Relaxed crystal structures

Li7V2O6F3 (C2/m), relaxed in r2SCAN+U:
{"group": "C2/m", "cell": {"a": 4.908, "b": 8.707, "c": 7.058, "beta": 88.6}, "sites": [["Li", "2a", 0, 0, 0], ["V", "4g", 0, 0.3401, 0], ["O", "4i", 0.3491, 0, 0.8433], ["O", "8j", 0.3112, 0.324, 0.8472], ["Li", "4i", 0.3352, 0, 0.3413], ["Li", "8j", 0.3389, 0.3353, 0.3365], ["F", "2c", 0, 0, 0.5], ["F", "4h", 0, 0.3327, 0.5]]}

Li2VO2F (P63/mmc), relaxed in r2SCAN+U:
{"group": "P6_3/mmc", "cell": {"a": 2.767, "c": 14.706}, "sites": [["F", "2a", 0, 0, 0], ["Li", "4f", "1/3", "2/3", 0.0786], ["O", "4f", "1/3", "2/3", 0.6675], ["V", "2b", 0, 0, 0.25]]}

Li6CuV2O6F3 (P-1), relaxed in r2SCAN+U:
{"group": "P-1", "cell": {"a": 4.927, "b": 5.024, "c": 7.124, "alpha": 90.5, "beta": 91.78, "gamma": 117.86}, "sites": [["Li", "2i", 0.0107, 0.34, 0.6602], ["Li", "2i", 0.3252, 0.3253, 0.3394], ["Li", "2i", 0.3408, 0.0062, 0.6577], ["Cu", "1a", 0, 0, 0], ["V", "2i", 0.3473, 0.6638, 0.0035], ["O", "2i", 0.0017, 0.3446, 0.1454], ["O", "2i", 0.3506, 0.0113, 0.151], ["O", "2i", 0.3692, 0.3611, 0.8266], ["F", "1b", 0, 0, 0.5], ["F", "2i", 0.3281, 0.6696, 0.4999]]}

Li11NiV3O10F5 (C2), relaxed in r2SCAN+U:
{"group": "C2", "cell": {"a": 4.929, "b": 14.546, "c": 7.07, "beta": 88.73}, "sites": [["Li", "2a", 0, 0, 0], ["Ni", "2a", 0, 0.1964, 0], ["V", "2a", 0, 0.4048, 0], ["V", "2a", 0, 0.5945, 0], ["V", "2a", 0, 0.7942, 0], ["O", "4c", 0.3466, -0.003, 0.8427], ["O", "4c", 0.3466, 0.1985, 0.8413], ["O", "4c", 0.3103, 0.3907, 0.8489], ["O", "4c", 0.3073, 0.5991, 0.8461], ["O", "4c", 0.3127, 0.8027, 0.8466], ["Li", "4c", 0.3341, -0.0006, 0.3399], ["Li", "4c", 0.3372, 0.1951, 0.3423], ["Li", "4c", 0.3375, 0.4, 0.3384], ["Li", "4c", 0.3416, 0.5966, 0.331], ["Li", "4c", 0.3355, 0.7967, 0.3415], ["F", "2b", 0, -0.0025, 0.5], ["F", "2b", 0, 0.1977, 0.5], ["F", "2b", 0, 0.3971, 0.5], ["F", "2b", 0, 0.5971, 0.5], ["F", "2b", 0, 0.7988, 0.5]]}

Li7V2O6F3 (C2/m), relaxed in r2SCAN+U:
{"group": "C2/m", "cell": {"a": 4.912, "b": 8.701, "c": 14.105, "beta": 88.76}, "sites": [["Li", "2a", 0, 0, 0], ["Li", "4g", 0, 0.331, 0], ["Li", "2c", 0, 0, 0.5], ["Li", "4h", 0, 0.3408, 0.5], ["Li", "4i", 0.3291, 0, 0.1606], ["Li", "8j", 0.3242, 0.3365, 0.163], ["Li", "4i", 0.3361, 0, 0.6691], ["V", "8j", 0.3364, 0.3396, 0.6687], ["O", "4i", 0.6848, 0, 0.5896], ["O", "8j", 0.6463, 0.3239, 0.5926], ["O", "4i", 0.9863, 0, 0.7472], ["O", "8j", 0.0249, 0.3239, 0.7451], ["F", "4i", 0.3375, 0, 0.9173], ["F", "8j", 0.3366, 0.3334, 0.9196]]}

Li7V2O6F3 (Cmcm), relaxed in r2SCAN+U:
{"group": "Cmcm", "cell": {"a": 29.818, "b": 5.841, "c": 4.043}, "sites": [["Li", "4c", 0, 0.1632, 0.25], ["Li", "8g", 0.0541, 0.662, 0.25], ["Li", "8g", 0.1065, 0.1606, 0.25], ["Li", "8g", 0.2247, 0.1586, 0.25], ["V", "8g", 0.165, 0.6853, 0.25], ["O", "8g", 0.1133, 0.822, 0.25], ["O", "8g", 0.1651, 0.3578, 0.25], ["O", "8g", 0.217, 0.8202, 0.25], ["F", "4c", 0, 0.8379, 0.25], ["F", "8g", 0.0532, 0.3359, 0.25]]}
